Relaxed structures: P3121 GaPO4(0001) on F-43m CdTe(111)B

4 cells of GaPO4(0001) on 4 of CdTe(111)B, with [1-210] along [10-1]; the film is strained by −4.7% and −4.7% in the plane and +3.2% along its normal. The learned potential PET-MAD placed the film on the substrate, for up to three pairs of terminations. DFT then relaxed up to 6 Å on each side of the interface, with the rest of the substrate held and the rest of the film rigid, and the same atoms of each slab alone.

The interface (24 Cd, 24 Ga, 96 O, 24 P and 24 Te atoms), relaxed in r2SCAN+rVV10:
192
Lattice="9.2304 0 0 4.6152 7.9938 0 0 0 60.48" pbc="T T F"
Te 2.314 3.997 7.422
Cd 2.31 1.56 9.109
Cd 4.422 5.212 9.116
Cd 9.438 5.22 9.118
Te 6.926 6.665 9.773
Cd 6.931 1.343 10.226
Te 4.593 2.676 10.436
Te 9.264 2.684 10.434
Te 11.545 6.642 10.432
Cd 4.615 2.665 13.205
Cd 9.23 2.665 13.205
Cd 6.923 6.662 13.205
Cd 11.538 6.662 13.205
Te 0 0 14.147
Te 4.615 0 14.147
Te 2.308 3.997 14.147
Te 6.923 3.997 14.147
Cd 0 0 16.974
Cd 4.615 0 16.974
Cd 2.308 3.997 16.974
Cd 6.923 3.997 16.974
Te 2.308 1.332 17.916
Te 6.923 1.332 17.916
Te 4.615 5.329 17.916
Te 9.23 5.329 17.916
Cd 2.308 1.332 20.742
Cd 6.923 1.332 20.742
Cd 4.615 5.329 20.742
Cd 9.23 5.329 20.742
Te 4.615 2.665 21.684
Te 9.23 2.665 21.684
Te 6.923 6.662 21.684
Te 11.538 6.662 21.684
Cd 9.171 2.437 24.503
Cd 4.629 2.618 24.518
Cd 11.662 6.707 24.492
Cd 6.681 6.779 24.501
Te 6.933 4.037 25.241
Te 11.481 3.945 25.334
Te 9.196 7.926 25.388
Te 13.779 7.971 25.81
Cd 5.477 0.173 27.991
Cd 7.063 3.846 27.982
Cd 11.462 4.652 28.001
Te 9.068 5.622 29.039
Te 4.692 5.33 29.064
Te 7.068 1.63 29.53
Cd 13.728 7.861 30.456
O 11.723 6.973 31.178
O 6.662 7.068 31.17
O 9.193 2.915 31.412
Ga 9.395 4.725 31.427
O 4.401 2.658 31.493
Ga 4.76 4.437 31.49
O 6.434 4.768 32.171
O 11.059 4.804 32.187
P 6.941 6.228 32.374
P 11.71 6.186 32.444
O 9.002 0.669 32.485
O 4.406 0.429 32.7
P 9.478 2.083 32.716
O 8.488 5.895 32.678
P 4.824 1.868 32.785
O 3.973 5.766 32.855
O 6.349 1.997 32.965
O 1.749 2.084 32.999
O 6.469 6.829 33.708
O 11.133 6.84 33.696
O 4.254 2.742 33.944
O 8.814 2.869 33.867
Ga 9.343 6.918 34.176
Ga 4.77 6.747 34.384
Ga 2.534 2.723 34.514
Ga 7.098 2.73 34.456
O 8.716 0.253 35.132
O 6.438 4.276 35.13
O 4.13 0.27 35.208
O 11.12 4.265 35.159
O 9.232 5.683 35.686
O 4.571 5.674 35.848
O 2.211 1.659 35.946
O 6.863 1.678 35.921
P 3.16 0.533 36.342
P 7.783 0.53 36.325
P 5.487 4.53 36.306
P 10.098 4.557 36.272
O 4.587 3.335 36.664
O 9.202 3.335 36.664
O 6.895 7.332 36.664
O 11.51 7.332 36.664
O 3.959 0.855 37.587
O 8.575 0.855 37.587
O 6.267 4.852 37.587
O 10.882 4.852 37.587
Ga 4.638 2.403 38.237
Ga 9.254 2.403 38.237
Ga 6.946 6.399 38.237
Ga 11.561 6.399 38.237
O 1.674 2.114 38.923
O 6.289 2.114 38.923
O 3.982 6.111 38.923
O 8.597 6.111 38.923
O 3.808 3.043 39.739
O 8.423 3.043 39.739
O 6.115 7.04 39.739
O 10.731 7.04 39.739
P 2.344 2.795 40.12
P 6.959 2.795 40.12
P 4.651 6.792 40.12
P 9.266 6.792 40.12
O 4.02 0.151 40.464
O 8.635 0.151 40.464
O 6.327 4.148 40.464
O 10.943 4.148 40.464
O 2.188 1.941 41.38
O 6.803 1.941 41.38
O 4.495 5.938 41.38
O 9.111 5.938 41.38
Ga 3.184 0.579 42.034
Ga 7.8 0.579 42.034
Ga 5.492 4.575 42.034
Ga 10.107 4.575 42.034
O 4.418 3.292 42.726
O 9.033 3.292 42.726
O 6.726 7.289 42.726
O 11.341 7.289 42.726
O 4.155 0.973 43.534
O 8.771 0.973 43.534
O 6.463 4.97 43.534
O 11.078 4.97 43.534
P 4.673 2.364 43.917
P 9.289 2.364 43.917
P 6.981 6.361 43.917
P 11.596 6.361 43.917
O 1.547 2.233 44.254
O 6.163 2.233 44.254
O 3.855 6.23 44.254
O 8.47 6.23 44.254
O 4.015 2.922 45.181
O 8.63 2.922 45.181
O 6.323 6.919 45.181
O 10.938 6.919 45.181
Ga 2.332 2.743 45.825
Ga 6.947 2.743 45.825
Ga 4.64 6.739 45.825
Ga 9.255 6.739 45.825
O 4.068 0.318 46.518
O 8.683 0.318 46.518
O 6.375 4.315 46.518
O 10.991 4.315 46.518
O 2.194 1.702 47.326
O 6.809 1.702 47.326
O 4.501 5.699 47.326
O 9.117 5.699 47.326
P 3.141 0.561 47.712
P 7.756 0.561 47.712
P 5.448 4.558 47.712
P 10.063 4.558 47.712
O 4.578 3.37 48.061
O 9.193 3.37 48.061
O 6.917 7.388 48.305
O 11.532 7.388 48.305
O 4.085 0.964 48.847
O 8.7 0.964 48.847
O 6.308 4.906 48.922
O 10.923 4.906 48.922
Ga 4.468 2.527 49.707
Ga 9.084 2.527 49.707
Ga 6.988 6.29 49.873
Ga 11.604 6.29 49.873
O 1.54 2.663 50.487
O 6.156 2.663 50.487
O 3.674 3.868 50.745
O 8.289 3.868 50.745
O 3.975 6.791 50.695
O 8.59 6.791 50.695
O 3.886 1.31 51.248
O 8.501 1.31 51.248
P 2.263 3.764 51.334
P 6.878 3.764 51.334
O 6.351 5.188 51.428
O 10.966 5.188 51.428
O 5.91 7.924 51.726
P 8.981 7.879 51.687
O 10.525 7.924 51.726
P 13.597 7.879 51.687
Ga 2.398 1.263 52.414
Ga 7.013 1.263 52.414
O 2.238 3.052 52.766
O 6.854 3.052 52.766
O 8.255 7.862 53.05
O 12.87 7.862 53.05

The strained slab of P3121 GaPO4(0001) alone (24 Ga, 96 O and 24 P atoms), relaxed in r2SCAN+rVV10:
144
Lattice="9.2304 0 0 4.6152 7.9938 0 0 0 35.84" pbc="T T F"
O 5.822 5.012 6.862
O 10.438 5.012 6.862
O 4.573 1.872 7.161
O 9.188 1.872 7.161
Ga 4.601 3.661 7.548
Ga 9.216 3.661 7.548
O 3.47 4.999 8.081
O 8.086 4.999 8.081
P 6.566 5.087 8.212
P 11.18 5.087 8.212
P 4.544 1.222 8.607
P 9.159 1.222 8.607
O 8.619 7.795 8.599
O 13.234 7.795 8.6
O 6.029 3.74 8.813
O 10.644 3.74 8.813
O 6.254 6.253 9.135
O 10.869 6.253 9.135
O 1.322 1.149 9.242
O 5.937 1.149 9.242
O 3.779 2.36 9.364
O 8.394 2.36 9.364
Ga 4.789 6.822 10.131
Ga 9.403 6.822 10.131
Ga 2.142 2.519 10.239
Ga 6.757 2.519 10.239
O 4.174 0.197 11.155
O 8.789 0.197 11.155
O 6.61 4.087 11.2
O 11.226 4.086 11.201
O 4.688 5.594 11.539
O 9.303 5.594 11.539
O 2.255 1.631 11.837
O 6.87 1.63 11.837
P 5.541 4.482 12.21
P 10.156 4.482 12.21
P 3.179 0.515 12.269
P 7.794 0.515 12.269
O 4.581 3.33 12.604
O 9.196 3.33 12.604
O 6.889 7.327 12.604
O 11.504 7.327 12.604
O 3.953 0.85 13.527
O 8.568 0.85 13.527
O 6.261 4.847 13.527
O 10.876 4.847 13.527
Ga 4.632 2.398 14.177
Ga 9.248 2.398 14.177
Ga 6.94 6.395 14.177
Ga 11.555 6.395 14.177
O 1.668 2.109 14.863
O 6.283 2.109 14.863
O 3.976 6.106 14.863
O 8.591 6.106 14.863
O 3.802 3.039 15.678
O 8.417 3.039 15.678
O 6.109 7.036 15.678
O 10.725 7.036 15.678
P 2.338 2.79 16.06
P 6.953 2.79 16.06
P 4.645 6.787 16.06
P 9.26 6.787 16.06
O 4.014 0.146 16.404
O 8.629 0.146 16.404
O 6.321 4.143 16.404
O 10.937 4.143 16.404
O 2.182 1.936 17.32
O 6.797 1.936 17.32
O 4.489 5.933 17.32
O 9.105 5.933 17.32
Ga 3.178 0.574 17.974
Ga 7.793 0.574 17.974
Ga 5.486 4.571 17.974
Ga 10.101 4.571 17.974
O 4.412 3.287 18.666
O 9.027 3.287 18.666
O 6.719 7.284 18.666
O 11.335 7.284 18.666
O 4.149 0.968 19.474
O 8.764 0.968 19.474
O 6.457 4.965 19.474
O 11.072 4.965 19.474
P 4.667 2.359 19.857
P 9.282 2.359 19.857
P 6.975 6.356 19.857
P 11.59 6.356 19.857
O 1.541 2.228 20.194
O 6.157 2.228 20.194
O 3.849 6.225 20.194
O 8.464 6.225 20.194
O 4.009 2.918 21.121
O 8.624 2.918 21.121
O 6.316 6.914 21.121
O 10.932 6.914 21.121
Ga 2.326 2.738 21.765
Ga 6.941 2.738 21.765
Ga 4.634 6.735 21.765
Ga 9.249 6.735 21.765
O 4.062 0.314 22.457
O 8.677 0.314 22.457
O 6.369 4.311 22.457
O 10.985 4.311 22.457
O 2.188 1.697 23.266
O 6.803 1.697 23.266
O 4.495 5.694 23.266
O 9.111 5.694 23.266
P 3.134 0.556 23.652
P 7.75 0.556 23.652
P 5.442 4.553 23.652
P 10.057 4.553 23.652
O 4.572 3.365 24.001
O 9.187 3.365 24.001
O 6.911 7.383 24.244
O 11.526 7.383 24.244
O 4.079 0.959 24.787
O 8.694 0.959 24.787
O 6.301 4.901 24.862
O 10.917 4.901 24.862
Ga 4.462 2.523 25.647
Ga 9.078 2.523 25.647
Ga 6.982 6.285 25.813
Ga 11.598 6.285 25.813
O 1.534 2.658 26.427
O 6.149 2.658 26.427
O 3.969 6.786 26.634
O 8.584 6.786 26.634
O 3.668 3.863 26.685
O 8.283 3.863 26.685
O 3.88 1.305 27.188
O 8.495 1.305 27.188
P 2.257 3.759 27.274
P 6.872 3.759 27.274
O 6.345 5.184 27.368
O 10.96 5.184 27.368
P 8.975 7.874 27.627
P 13.59 7.874 27.627
O 5.904 7.919 27.666
O 10.519 7.919 27.666
Ga 2.392 1.258 28.354
Ga 7.007 1.258 28.354
O 2.232 3.047 28.705
O 6.848 3.047 28.705
O 8.249 7.858 28.99
O 12.864 7.858 28.99
